Relaxed surfaces of GdPt2Si2 (P4/nmm)

Miller indices refer to the conventional cell with roughly a = 4.2 Å, c = 9.8 Å. A slab's termination, or an adsorbate's site, needn't be the most stable one. Unless it was free, the lattice is the bulk crystal's, which may come from another functional.

A (001) slab (4 Gd, 8 Pt and 8 Si atoms), relaxed in RPBE with the first 12 atoms held:
20
Lattice="6.0208 0 0 0 6.0164 0 0 0 24.1182" pbc="T T F"
Gd 0 1.504 6.69
Gd 3.01 4.512 6.69
Pt 3.01 1.504 7.646
Pt 0 4.512 7.646
Si 1.505 0 8.891
Si 4.516 0 8.891
Si 1.505 3.008 8.891
Si 4.516 3.008 8.891
Pt 0 1.504 10.106
Pt 3.01 4.512 10.106
Gd 3.01 1.504 11.321
Gd 0 4.512 11.321
Si 0 1.504 12.546
Si 3.01 4.512 12.546
Pt 1.505 0 13.815
Pt 4.516 0 13.815
Pt 1.505 3.008 13.815
Pt 4.516 3.008 13.815
Si 3.01 1.504 14.981
Si 0 4.512 14.981

A (001) slab with C added as an adsorbate (1 C, 4 Gd, 8 Pt and 8 Si atoms), relaxed in RPBE with the first 12 atoms held:
21
Lattice="0 6.0164 0 -6.0208 0 0 0 0 24.1182" pbc="T T F"
Si -3.01 1.504 6.645
Si 0 4.512 6.645
Pt -4.516 0 7.811
Pt -1.505 0 7.811
Pt -4.516 3.008 7.811
Pt -1.505 3.008 7.811
Si 0 1.504 9.084
Si -3.01 4.512 9.084
Gd -3.01 1.504 10.297
Gd 0 4.512 10.297
Pt 0 1.504 11.512
Pt -3.01 4.512 11.512
Si -4.516 0 12.7
Si -1.505 0 12.732
Si -4.516 3.008 12.732
Si -1.505 3.008 12.706
Pt -2.973 1.541 13.978
Pt -0.037 4.475 13.978
C -4.516 0 14.624
Gd -0.08 1.583 15
Gd -2.93 4.433 15

A (001) slab with O added as an adsorbate (4 Gd, 1 O, 8 Pt and 8 Si atoms), relaxed in RPBE with the first 12 atoms held:
21
Lattice="0 6.0164 0 -6.0208 0 0 0 0 24.1182" pbc="T T F"
Si -3.01 1.504 6.645
Si 0 4.512 6.645
Pt -4.516 0 7.811
Pt -1.505 0 7.811
Pt -4.516 3.008 7.811
Pt -1.505 3.008 7.811
Si 0 1.504 9.084
Si -3.01 4.512 9.084
Gd -3.01 1.504 10.297
Gd 0 4.512 10.297
Pt 0 1.504 11.512
Pt -3.01 4.512 11.512
Si -4.514 0.001 12.681
Si -1.505 0.001 12.739
Si -4.515 3.009 12.739
Si -1.505 3.009 12.75
Pt -2.981 1.533 13.872
Pt -0.028 4.485 13.869
Gd -5.762 1.246 15.136
Gd -3.268 4.771 15.135
O -4.515 0.001 16.288

A (001) slab (4 Gd, 8 Pt and 8 Si atoms), relaxed in RPBE with the first 12 atoms held:
20
Lattice="0 6.0164 0 -6.0208 0 0 0 0 24.1182" pbc="T T F"
Si -3.01 1.504 6.645
Si 0 4.512 6.645
Pt -4.516 0 7.811
Pt -1.505 0 7.811
Pt -4.516 3.008 7.811
Pt -1.505 3.008 7.811
Si 0 1.504 9.084
Si -3.01 4.512 9.084
Gd -3.01 1.504 10.297
Gd 0 4.512 10.297
Pt 0 1.504 11.512
Pt -3.01 4.512 11.512
Si -4.516 0 12.721
Si -1.505 0 12.719
Si -4.516 3.008 12.719
Si -1.505 3.008 12.717
Pt -3.01 1.504 13.967
Pt 0 4.512 13.967
Gd -0.004 1.508 14.932
Gd -3.007 4.509 14.932
